Relaxed structures: Cmcm YGe(001) on Fm-3m SrO(100)

5 cells of YGe(001) on 8 of SrO(100), with [010] along [010]; the film is strained by −3.6% and −3.7% in the plane and +3.0% along its normal. The learned potential PET-MAD placed the film on the substrate, for up to three pairs of terminations. DFT then relaxed up to 6 Å on each side of the interface, with the rest of the substrate held and the rest of the film rigid, and the same atoms of each slab alone.

The interface (30 Ge, 56 O, 56 Sr and 30 Y atoms), relaxed in r2SCAN+rVV10:
172
Lattice="-7.2816 7.2816 0 -3.6408 -10.9224 0 0 0 43.2" pbc="T T F"
Sr -3.641 -7.282 7.213
Sr -7.282 -3.641 7.213
Sr -3.641 -3.641 7.213
Sr -7.282 0 7.213
Sr -3.641 0 7.213
Sr 0 0 7.213
Sr -7.282 3.641 7.213
Sr -3.641 3.641 7.213
O -5.462 -5.466 7.284
O -1.822 -5.466 7.284
O -9.103 -1.825 7.284
O -5.462 -1.825 7.284
O -1.821 -1.825 7.284
O -5.462 1.816 7.284
O -1.821 1.816 7.284
O -5.462 5.457 7.284
Sr -5.461 -9.1 9.763
O -3.642 -7.28 9.764
Sr -9.102 -5.46 9.763
Sr -5.461 -5.46 9.763
Sr -1.82 -5.46 9.763
O -7.283 -3.64 9.764
O -3.642 -3.64 9.764
Sr -9.102 -1.819 9.763
Sr -5.461 -1.819 9.763
Sr -1.82 -1.819 9.763
O -7.283 0.001 9.764
O -3.642 0.001 9.764
O -0.001 0.001 9.764
Sr -5.461 1.822 9.763
O -7.283 3.642 9.764
O -3.642 3.642 9.764
Sr -3.641 -7.282 12.345
O -5.461 -5.461 12.345
O -1.82 -5.461 12.345
Sr -7.282 -3.641 12.345
Sr -3.641 -3.641 12.345
O -9.102 -1.82 12.345
O -5.461 -1.82 12.345
O -1.82 -1.82 12.345
Sr -7.282 0 12.345
Sr -3.641 0 12.345
Sr 0 0 12.345
O -5.461 1.82 12.345
O -1.82 1.82 12.345
Sr -7.282 3.641 12.345
Sr -3.641 3.641 12.345
O -5.461 5.461 12.345
O -3.641 -7.282 14.919
Sr -5.461 -5.461 14.919
Sr -1.82 -5.461 14.919
O -7.282 -3.641 14.919
O -3.641 -3.641 14.919
Sr -9.102 -1.82 14.919
Sr -5.461 -1.82 14.919
Sr -1.82 -1.82 14.919
O -7.282 0 14.919
O -3.641 0 14.919
O 0 0 14.919
Sr -5.461 1.82 14.919
Sr -1.82 1.82 14.919
O -7.282 3.641 14.919
O -3.641 3.641 14.919
Sr -5.461 5.461 14.919
Sr -3.641 -7.282 17.494
O -5.461 -5.461 17.494
O -1.82 -5.461 17.494
Sr -7.282 -3.641 17.494
Sr -3.641 -3.641 17.494
O -9.102 -1.82 17.494
O -5.461 -1.82 17.494
O -1.82 -1.82 17.494
Sr -7.282 0 17.494
Sr -3.641 0 17.494
Sr 0 0 17.494
O -5.461 1.82 17.494
O -1.82 1.82 17.494
Sr -7.282 3.641 17.494
Sr -3.641 3.641 17.494
O -5.461 5.461 17.494
Sr -9.098 -1.821 20
Sr -1.795 -1.806 20.036
Sr -5.474 1.797 20.036
O -3.637 -10.903 20.091
Sr -5.46 -9.084 20.07
O -3.601 -7.319 20.068
Sr -9.099 -5.46 20.055
Sr -5.449 -5.474 20.067
Sr -1.837 -5.46 20.072
O -7.298 -3.623 20.057
O -3.604 -3.585 20.097
Sr -5.461 -1.822 20.055
O -7.299 -0.001 20.092
O -3.628 -0.007 20.104
O -7.273 3.63 20.104
O -3.696 3.604 20.096
O -9.098 -5.447 22.417
O -1.882 -5.383 22.433
O -5.47 -1.822 22.417
O -1.893 1.884 22.431
O -5.431 -5.494 22.509
Sr -7.31 -7.249 22.604
Sr -10.833 -3.56 22.63
Sr -3.678 -3.614 22.605
Sr -7.354 -0.081 22.632
Sr -7.189 -3.732 22.755
Sr -3.611 0.002 22.805
Sr -7.285 3.619 22.809
Sr -3.716 -7.204 22.87
O -9.021 -1.89 23.244
O -1.589 -1.694 23.215
O -5.574 1.6 23.212
Y -9.09 -1.812 25.449
Y -1.354 -1.345 25.406
Y -5.911 1.375 25.406
Ge -4.786 -9.226 25.614
Ge -8.953 1.164 25.615
Ge -4.239 -1.169 25.786
Ge -6.077 4.269 25.779
Ge -6.933 -3.94 25.911
Y -6.771 -6.905 26.055
Y -3.977 -4.125 26.061
Ge -3.742 -10.133 27.744
Y -3.791 -7.113 27.741
Ge -2.952 -2.117 27.798
Ge -8.057 0.117 27.751
Y -3.118 0.904 27.761
Ge -5.142 2.974 27.791
Y -8.159 3.142 27.759
Ge -5.872 -5.026 27.945
Y -8.951 -4.845 27.879
Y -6.051 -1.946 27.883
Ge -4.925 -8.884 29.81
Ge -2.009 -5.966 29.806
Y -9.132 -1.762 29.847
Y -6.947 -6.898 29.887
Y -3.998 -3.949 29.888
Ge -7.129 -3.763 29.924
Y -1.117 -1.041 29.86
Ge -4.214 -0.849 29.89
Y -6.213 1.145 29.86
Ge -6.404 4.247 29.887
Ge -3.701 -10.111 31.857
Y -3.862 -7.035 31.891
Ge -5.885 -5.014 31.857
Y -8.959 -4.851 31.891
Ge -2.973 -2.102 31.857
Y -6.046 -1.938 31.891
Ge -8.07 0.083 31.857
Y -3.134 0.974 31.891
Ge -5.157 2.995 31.857
Y -8.231 3.159 31.891
Y -6.965 -6.847 33.922
Y -4.052 -3.934 33.922
Y -9.149 -1.75 33.922
Y -1.139 -1.022 33.922
Y -6.237 1.163 33.922
Ge -4.946 -8.865 33.967
Ge -2.033 -5.953 33.967
Ge -7.13 -3.768 33.967
Ge -4.218 -0.856 33.967
Ge -6.402 4.242 33.967
Ge -3.842 -9.969 35.98
Y -3.87 -7.028 35.982
Ge -6.027 -4.872 35.98
Y -8.967 -4.844 35.982
Ge -3.114 -1.959 35.98
Y -6.055 -1.931 35.982
Ge -8.211 0.225 35.98
Y -3.142 0.981 35.982
Ge -5.299 3.138 35.98
Y -8.239 3.166 35.982

The strained slab of Cmcm YGe(001) alone (30 Ge and 30 Y atoms), relaxed in r2SCAN+rVV10:
60
Lattice="-7.2816 7.2816 0 -3.6408 -10.9224 0 0 0 24" pbc="T T F"
Ge -4.76 -9.035 6.89
Y -6.902 -6.894 6.912
Y -3.99 -3.982 6.912
Ge -6.945 -3.938 6.89
Y -9.087 -1.797 6.912
Y -1.077 -1.069 6.912
Ge -4.032 -1.025 6.89
Y -6.174 1.115 6.912
Ge -9.129 1.159 6.89
Ge -6.217 4.072 6.89
Ge -3.687 -10.118 8.899
Ge -5.872 -5.021 8.899
Ge -2.959 -2.109 8.899
Ge -8.056 0.076 8.899
Ge -5.144 2.988 8.899
Y -3.839 -7.052 8.956
Y -8.936 -4.867 8.956
Y -6.023 -1.955 8.955
Y -3.111 0.958 8.956
Y -8.208 3.142 8.956
Ge -4.954 -8.842 11.021
Y -6.952 -6.848 10.989
Ge -2.042 -5.929 11.021
Y -4.04 -3.935 10.989
Ge -7.139 -3.745 11.021
Y -9.137 -1.751 10.989
Y -1.127 -1.022 10.989
Ge -4.226 -0.832 11.021
Y -6.224 1.162 10.989
Ge -6.411 4.265 11.021
Ge -3.725 -10.078 12.989
Y -3.886 -7.002 13.023
Ge -5.91 -4.981 12.989
Y -8.983 -4.818 13.023
Ge -2.997 -2.068 12.989
Y -6.071 -1.905 13.023
Ge -8.094 0.116 12.989
Y -3.158 1.008 13.023
Ge -5.182 3.029 12.989
Y -8.255 3.192 13.023
Ge -4.971 -8.832 15.1
Y -6.989 -6.814 15.054
Ge -2.058 -5.919 15.1
Y -4.077 -3.901 15.054
Ge -7.155 -3.735 15.1
Y -9.174 -1.717 15.054
Y -1.164 -0.988 15.054
Ge -4.242 -0.822 15.1
Y -6.261 1.196 15.054
Ge -6.427 4.275 15.1
Ge -3.867 -9.936 17.112
Y -3.895 -6.995 17.114
Y -8.992 -4.811 17.114
Ge -6.051 -4.839 17.112
Y -6.079 -1.898 17.114
Ge -3.139 -1.926 17.112
Ge -8.236 0.259 17.112
Y -3.167 1.015 17.114
Y -8.264 3.199 17.114
Ge -5.323 3.171 17.112
